Relaxed structures from a DFT study of Al vacancy in Ni5Al3 (Cmmm)

They can include metastable forms and reference structures, such as a clean host or a free molecule. Learned potentials proposed many of the starting structures, and made any amorphous part.

A periodic cell (Al47Ni80), relaxed in r2SCAN:
127
Lattice="-6.5772 7.4016 -7.4559 -6.5772 -7.4016 7.4559 6.5772 7.4016 7.4559" pbc="T T T"
Ni -6.568 7.393 -7.44
Al -6.578 5.747 -5.577
Ni -3.282 3.69 -3.712
Ni -8.232 5.536 -3.737
Ni -4.925 5.54 -3.716
Ni -6.568 7.393 -3.714
Al -3.282 7.395 -3.713
Ni -4.923 9.244 -3.713
Ni -3.282 11.097 -3.711
Al -9.859 2.066 -1.861
Ni -5.102 3.693 -1.859
Al -6.59 5.754 -1.868
Ni -4.757 7.388 -1.85
Ni -1.807 7.388 -1.85
Al -3.282 2.05 -1.845
Ni -8.044 3.688 -1.848
Al -3.282 5.326 -1.849
Al -3.282 9.468 -1.838
Al -9.859 -0.006 0.015
Ni -6.573 -0.008 0.015
Ni -11.501 1.843 0.015
Ni -8.218 1.843 0.015
Ni -4.92 1.836 0.013
Ni -1.645 1.836 0.013
Ni -9.859 3.696 0.013
Al -6.567 3.688 0.012
Ni -3.282 3.691 0.014
Al 0.003 3.688 0.012
Ni -8.214 5.544 0.013
Ni -4.934 5.541 0.01
Ni -1.631 5.541 0.01
Ni -6.571 7.394 0.014
Al -3.282 7.388 0.015
Ni 0.007 7.394 0.014
Ni -4.918 9.245 0.016
Ni -1.646 9.245 0.016
Al -0.014 11.097 0.033
Ni -1.654 12.937 0.039
Al -3.282 -0.063 0.066
Al -6.564 -1.655 1.879
Ni -11.341 -0.007 1.879
Ni -8.377 -0.007 1.879
Ni -4.793 -0.01 1.879
Ni -1.772 -0.01 1.879
Al -6.565 1.632 1.879
Al 0.001 1.631 1.879
Al -3.282 2.031 1.879
Al -9.859 2.056 1.879
Ni -8.044 3.693 1.879
Ni -5.091 3.688 1.879
Ni -1.473 3.688 1.879
Ni 1.48 3.693 1.879
Al -3.282 5.329 1.879
Al -6.571 5.751 1.879
Al 0.007 5.751 1.879
Ni -4.761 7.389 1.879
Ni -1.804 7.389 1.879
Al -0.017 9.053 1.879
Al -3.282 9.449 1.879
Ni 1.501 11.093 1.879
Ni -1.556 11.156 1.879
Ni -3.282 -3.683 3.722
Ni -8.216 -1.861 3.74
Ni -4.91 -1.866 3.719
Al -3.282 -0.063 3.692
Ni -6.573 -0.008 3.742
Ni -8.218 1.843 3.743
Ni -4.92 1.836 3.745
Ni -1.645 1.836 3.745
Al -6.567 3.688 3.745
Ni -3.282 3.691 3.743
Al 0.003 3.688 3.746
Ni -8.214 5.544 3.745
Ni -4.934 5.541 3.747
Ni -1.631 5.541 3.747
Ni 1.649 5.544 3.745
Ni -6.571 7.394 3.744
Al -3.282 7.388 3.743
Ni 0.007 7.394 3.744
Al 3.295 7.394 3.744
Ni -4.918 9.245 3.741
Ni -1.646 9.245 3.742
Ni 1.644 9.248 3.737
Al -0.014 11.097 3.725
Ni -8.039 -3.708 5.597
Ni -5.097 -3.714 5.608
Al -3.282 -2.072 5.593
Al -6.551 -1.648 5.588
Ni -4.745 -0.004 5.596
Ni -1.819 -0.004 5.596
Al -6.571 1.628 5.609
Al 0.007 1.628 5.609
Al -3.282 2.05 5.603
Ni -8.044 3.688 5.606
Ni -5.102 3.693 5.616
Ni -1.462 3.693 5.617
Ni 1.48 3.688 5.606
Al -3.282 5.326 5.606
Al 3.295 5.33 5.621
Al -6.59 5.754 5.625
Al 0.026 5.754 5.625
Ni -4.757 7.388 5.608
Ni -1.807 7.388 5.608
Ni 1.832 7.398 5.618
Ni 4.758 7.398 5.617
Al 0.006 9.029 5.605
Ni -4.928 -1.858 7.469
Al -3.282 -0.008 7.47
Ni -4.933 1.846 7.476
Ni -1.631 1.847 7.476
Ni -3.282 3.69 7.469
Al 0.027 3.696 7.489
Ni 3.295 3.719 7.492
Ni -4.925 5.54 7.473
Ni -1.639 5.54 7.473
Ni 1.667 5.535 7.495
Al -3.282 -2.067 9.335
Ni -4.767 -0.004 9.335
Ni -1.798 -0.004 9.335
Al 0.03 1.652 9.335
Al -3.282 2.045 9.335
Ni -1.488 3.691 9.335
Ni 1.569 3.754 9.335
Al -3.282 5.34 9.335
Ni -1.631 1.847 11.193
Al 0.028 3.696 11.18
Al 0.007 1.628 13.061

A periodic cell (Al47Ni80), relaxed in r2SCAN:
127
Lattice="-6.5772 7.4016 -7.4559 -6.5772 -7.4016 7.4559 6.5772 7.4016 7.4559" pbc="T T T"
Al -6.551 5.757 -5.596
Ni -3.297 3.696 -3.723
Ni -8.179 5.54 -3.744
Ni -4.931 5.547 -3.726
Ni -6.555 7.41 -3.724
Al -3.278 7.393 -3.711
Ni -4.921 9.253 -3.709
Al -9.893 2.088 -1.907
Al -3.274 2.058 -1.852
Ni -8.043 3.699 -1.861
Ni -5.095 3.696 -1.854
Al -3.271 5.326 -1.863
Al -6.576 5.761 -1.867
Ni -4.755 7.395 -1.853
Ni -1.818 7.414 -1.845
Al -3.315 9.485 -1.818
Ni -6.599 0.022 -0.006
Ni -4.916 1.848 0.006
Ni -1.632 1.835 -0.012
Ni -8.248 1.866 -0.018
Al -6.578 3.697 0.004
Ni -3.26 3.697 -0.005
Ni -4.926 5.54 -0.001
Ni -1.623 5.55 -0.012
Ni -6.581 7.389 -0.002
Al -3.291 7.395 0.009
Ni -1.635 9.257 -0.006
Ni -1.625 12.934 0.026
Al -3.297 -0.077 0.079
Ni -1.446 3.697 1.845
Ni 1.456 3.705 1.837
Al -6.689 -1.563 1.888
Ni -11.326 -0.003 1.868
Ni -8.44 0.048 1.854
Ni -4.854 0.031 1.865
Ni -1.715 0.032 1.859
Al -6.609 1.66 1.865
Al 0.034 1.657 1.855
Al -9.89 2.082 1.859
Al -3.273 2.054 1.856
Ni -8.069 3.707 1.866
Ni -5.096 3.695 1.863
Al -3.279 5.329 1.858
Al -6.586 5.756 1.865
Al 0.026 5.753 1.856
Ni -4.778 7.39 1.859
Ni -1.783 7.372 1.861
Al -0.001 9.049 1.861
Al -3.183 9.381 1.874
Ni -1.491 11.146 1.861
Ni 1.493 11.097 1.858
Ni -8.218 -1.86 3.743
Ni -4.994 -1.821 3.706
Al -3.289 -0.073 3.653
Ni -6.615 0.022 3.742
Ni -4.923 1.845 3.718
Ni -1.644 1.842 3.719
Ni -8.251 1.87 3.744
Al -6.578 3.698 3.731
Ni -3.281 3.697 3.715
Al 0.017 3.696 3.734
Ni 3.266 3.709 3.745
Ni -4.934 5.544 3.724
Ni -1.632 5.544 3.722
Ni 1.647 5.555 3.746
Al -3.29 7.397 3.718
Ni 0.013 7.394 3.732
Al 3.302 7.407 3.747
Ni -1.615 9.247 3.741
Ni 1.645 9.249 3.727
Ni -3.242 11.118 3.696
Al 0.015 11.096 3.725
Ni -8.016 -3.708 5.478
Ni -5.149 -3.697 5.45
Al -3.306 -2.075 5.553
Al -6.584 -1.658 5.55
Ni -4.757 0.006 5.569
Ni -1.831 -0.012 5.566
Al -6.569 1.646 5.591
Al 0.001 1.63 5.605
Al -3.287 2.042 5.573
Ni -8.063 3.7 5.597
Ni -5.086 3.696 5.587
Ni -1.488 3.692 5.571
Ni 1.444 3.7 5.646
Al -3.285 5.341 5.583
Al 3.27 5.329 5.635
Al -6.581 5.754 5.6
Al 0 5.768 5.606
Ni -4.767 7.395 5.576
Ni -1.823 7.41 5.583
Ni 1.834 7.401 5.618
Ni 4.752 7.389 5.63
Al 0.014 9.038 5.598
Ni -4.936 -5.543 7.42
Al -6.577 -3.706 7.384
Ni -3.31 -3.692 7.431
Ni -4.946 -1.853 7.423
Ni -1.655 -1.859 7.442
Ni -6.562 0.003 7.445
Al -3.303 -0.014 7.439
Ni -6.551 7.402 7.441
Al -3.308 7.413 7.438
Ni -1.657 1.823 7.455
Ni -4.915 1.856 7.462
Ni 1.613 1.877 7.54
Al -6.566 3.696 7.454
Ni -3.259 3.696 7.457
Al -0.104 3.695 7.474
Ni 3.269 3.717 7.542
Ni -4.915 5.54 7.457
Ni 1.571 5.52 7.526
Ni -1.659 5.574 7.452
Al -3.311 -2.07 9.316
Ni -4.751 0.008 9.325
Ni -1.847 -0.038 9.312
Al -0.075 1.588 9.347
Al -3.257 2.073 9.331
Al -3.262 5.325 9.331
Ni 3.312 5.499 9.338
Ni -1.392 3.701 9.461
Al 1.555 3.797 9.543
Ni 1.633 1.848 11.115
Ni -1.655 -1.86 11.196
Ni -0.013 -0.007 11.193
Ni -1.642 1.854 11.198
Al 0.004 1.662 12.993

A periodic cell (Al47Ni80), relaxed in r2SCAN:
127
Lattice="-6.5772 7.4016 -7.4559 -6.5772 -7.4016 7.4559 6.5772 7.4016 7.4559" pbc="T T T"
Al -6.554 5.745 -5.6
Al -6.577 3.699 -3.728
Ni -8.217 5.547 -3.741
Ni -4.927 5.544 -3.727
Ni -6.565 7.398 -3.732
Al -3.299 7.4 -3.728
Ni -4.93 9.242 -3.743
Al -9.871 2.071 -1.881
Ni -8.055 3.715 -1.865
Ni -5.103 3.698 -1.858
Al -3.286 5.333 -1.863
Al -6.576 5.76 -1.864
Ni -4.771 7.399 -1.858
Ni -1.818 7.403 -1.863
Al -3.309 9.459 -1.855
Al -3.296 2.003 -1.778
Ni -1.599 1.83 -0.006
Ni -11.489 1.853 -0.005
Ni -8.264 1.873 -0.017
Al -6.587 3.716 0.008
Ni -3.29 3.685 -0.002
Ni -4.931 5.547 0.005
Ni -1.64 5.545 -0.01
Al -3.291 7.399 0.001
Ni -1.633 9.249 -0.016
Ni -1.611 12.966 -0.015
Ni -3.334 -0.037 0.077
Ni -4.997 1.83 0.05
Al -5.026 -0.131 1.735
Ni -1.731 -0.004 1.844
Al -3.239 2.017 1.789
Ni -6.642 -1.827 1.86
Ni -11.336 -0.009 1.855
Ni -8.371 -0.05 1.87
Al 0.025 1.649 1.855
Al -6.73 1.758 1.869
Al -9.863 2.059 1.871
Ni -5.089 3.693 1.869
Ni -1.462 3.705 1.855
Ni 1.479 3.708 1.864
Ni -8.104 3.753 1.875
Al -3.28 5.335 1.858
Al -6.589 5.768 1.877
Al 0.013 5.765 1.865
Ni -4.769 7.397 1.867
Ni -1.804 7.395 1.859
Al 0.004 9.036 1.858
Al -3.265 9.438 1.862
Ni -1.466 11.088 1.85
Ni 1.473 11.096 1.855
Ni -4.87 -1.819 3.646
Ni -4.912 1.819 3.643
Al -6.593 -3.638 3.668
Ni -8.26 -1.847 3.726
Ni -6.606 -0.009 3.67
Al -3.214 0.007 3.714
Ni -1.624 1.857 3.72
Al -6.596 3.716 3.731
Ni -3.273 3.68 3.708
Al 0 3.708 3.729
Ni -4.924 5.542 3.723
Ni -1.639 5.547 3.727
Al -3.288 7.395 3.722
Ni -0.002 7.404 3.737
Ni -4.935 9.243 3.739
Ni -1.637 9.25 3.726
Ni 1.632 9.262 3.733
Ni -3.265 11.11 3.715
Ni 3.278 11.075 3.748
Ni -8.259 1.866 3.753
Ni 3.265 3.728 3.761
Ni 1.65 5.566 3.77
Al 3.277 7.413 3.774
Ni -8.049 -3.712 5.576
Ni -5.114 -3.693 5.56
Al -3.296 -2.052 5.573
Al -6.567 -1.632 5.554
Ni -4.748 0.008 5.551
Ni -1.793 0.009 5.601
Al -6.573 1.63 5.552
Al 0.011 1.653 5.606
Al -3.271 2.072 5.576
Ni -8.095 3.731 5.594
Ni -5.1 3.689 5.569
Ni -1.418 3.706 5.641
Ni 1.464 3.682 5.575
Al -3.276 5.314 5.583
Al -6.564 5.762 5.584
Al 0.028 5.771 5.621
Ni -4.75 7.393 5.588
Ni -1.822 7.392 5.576
Ni 4.787 7.396 5.633
Ni 1.767 7.46 5.622
Al -0.023 9.05 5.611
Al 3.187 5.439 5.755
Al -6.57 -3.703 7.439
Ni -3.304 -3.679 7.449
Ni -4.936 -1.84 7.437
Ni -6.577 -0.007 7.439
Al -3.29 0.017 7.444
Ni -4.95 1.843 7.431
Al -6.576 3.701 7.433
Ni -3.307 3.679 7.445
Ni 3.27 3.703 7.45
Ni -4.918 5.54 7.445
Ni -6.53 7.399 7.447
Ni -1.656 -1.836 7.458
Ni 0.002 0.001 7.468
Ni -1.618 1.869 7.459
Ni 1.64 1.859 7.471
Al 0.134 3.84 7.542
Ni -1.664 5.53 7.461
Al -3.278 7.392 7.454
Ni -0.095 7.385 7.47
Al 3.354 5.351 9.218
Al -3.319 -2.032 9.327
Ni -4.761 0.005 9.328
Ni -1.83 0.007 9.335
Al 0 1.648 9.327
Al -3.313 2.041 9.32
Ni -1.55 3.646 9.296
Al -3.295 5.326 9.321
Ni 1.573 3.656 9.386
Ni -1.688 -1.836 11.216
Ni -0.008 -0.005 11.19
Ni -1.649 1.847 11.196
Al 0.01 1.643 13.035

A periodic cell (Al47Ni80), relaxed in r2SCAN:
127
Lattice="-6.5772 7.4016 -7.4559 -6.5772 -7.4016 7.4559 6.5772 7.4016 7.4559" pbc="T T T"
Al -6.588 5.736 -5.6
Ni -4.934 5.524 -3.751
Ni -6.578 7.379 -3.743
Ni -4.926 9.231 -3.744
Al -9.874 2.055 -1.868
Al -3.266 2.065 -1.88
Ni -8.067 3.696 -1.87
Ni -5.101 3.693 -1.889
Al -3.261 5.313 -1.892
Al -6.598 5.745 -1.894
Ni -4.754 7.35 -1.904
Ni -1.814 7.39 -1.874
Al -3.297 9.457 -1.875
Ni -4.933 9.176 -0.061
Ni -6.582 0.022 -0.02
Ni -11.503 1.829 0.001
Ni -1.648 1.835 -0.009
Ni -8.234 1.852 -0.009
Ni -4.921 1.855 -0.02
Al -6.576 3.696 -0.016
Ni -3.272 3.695 -0.015
Ni -8.227 5.542 -0.008
Ni -4.926 5.533 -0.023
Ni -1.635 5.544 -0.015
Ni -6.577 7.369 -0.026
Al -3.286 7.381 -0.015
Ni -0.015 7.418 -0.002
Ni -1.7 9.268 0.017
Al -0.029 11.091 0.012
Ni -0.001 14.78 -0.001
Al -6.521 -1.642 1.856
Ni -11.344 -0.024 1.856
Ni -8.361 -0.012 1.856
Ni -4.815 0.039 1.856
Ni -1.78 -0.011 1.856
Al -0.003 1.628 1.856
Al -6.583 1.658 1.856
Al -9.865 2.051 1.856
Al -3.284 2.054 1.856
Ni -8.055 3.701 1.856
Ni -5.097 3.697 1.856
Ni -1.471 3.693 1.856
Ni 1.471 3.696 1.856
Al -3.281 5.331 1.856
Al -6.565 5.752 1.856
Al -0.013 5.769 1.856
Ni -4.753 7.388 1.856
Ni -1.834 7.414 1.856
Al -0.032 9.058 1.856
Al -3.454 9.545 1.856
Ni -1.599 11.136 1.856
Ni 1.49 11.092 1.856
Ni -3.362 -3.677 3.719
Ni -8.16 -1.883 3.701
Ni -1.672 -1.881 3.692
Al -9.843 -0.029 3.709
Ni -6.582 0.022 3.732
Al -3.293 -0.049 3.674
Ni -1.648 1.835 3.722
Ni -8.234 1.852 3.721
Ni -4.921 1.855 3.732
Al -6.576 3.696 3.728
Ni -3.272 3.695 3.727
Al -0.005 3.69 3.723
Ni 3.278 3.701 3.717
Ni -8.227 5.542 3.72
Ni -4.926 5.533 3.735
Ni -1.635 5.544 3.728
Ni 1.636 5.562 3.712
Ni -6.577 7.369 3.738
Al -3.286 7.381 3.727
Ni -0.015 7.418 3.714
Ni -1.701 9.268 3.695
Ni 1.643 9.262 3.705
Al -0.029 11.091 3.7
Ni -4.953 -1.805 3.756
Ni -4.933 9.177 3.774
Ni -8.002 -3.714 5.534
Ni -5.107 -3.709 5.593
Al -3.3 -2.054 5.593
Al -6.564 -1.637 5.587
Ni -4.75 0.035 5.601
Ni -1.827 -0.004 5.571
Al -6.596 1.645 5.602
Al 0.007 1.618 5.571
Al -3.267 2.065 5.592
Ni -8.067 3.696 5.582
Ni -5.101 3.693 5.601
Ni -1.425 3.688 5.635
Ni 1.47 3.693 5.575
Al -3.261 5.313 5.604
Al 3.277 5.348 5.575
Al -6.598 5.745 5.607
Al 0.013 5.764 5.581
Ni -4.754 7.35 5.616
Ni -1.814 7.39 5.586
Ni 1.827 7.437 5.567
Ni 4.75 7.397 5.597
Al -0.018 9.046 5.566
Al -6.582 -3.712 7.445
Ni 3.215 3.724 7.449
Ni 1.624 5.597 7.412
Ni -3.3 -3.701 7.451
Ni -4.941 -1.84 7.456
Al -3.273 0.013 7.454
Ni -4.935 1.861 7.463
Ni -1.594 1.859 7.461
Ni -3.273 3.691 7.459
Al 0.162 3.681 7.546
Ni -4.934 5.524 7.463
Ni -1.583 5.519 7.467
Ni 4.905 5.52 7.476
Al -3.266 7.372 7.459
Al 3.285 7.352 7.494
Al -3.296 -2.059 9.312
Ni -4.772 0.013 9.312
Ni -1.798 -0.013 9.312
Al 0.038 1.602 9.312
Al -3.267 2.055 9.312
Ni -1.44 3.687 9.312
Al -3.264 5.326 9.312
Ni 3.18 5.417 9.312
Al 0.161 3.681 11.078
Al -3.274 0.013 11.17
Ni -1.595 1.858 11.163
Ni -3.273 3.691 11.165
Al 0.007 1.618 13.052
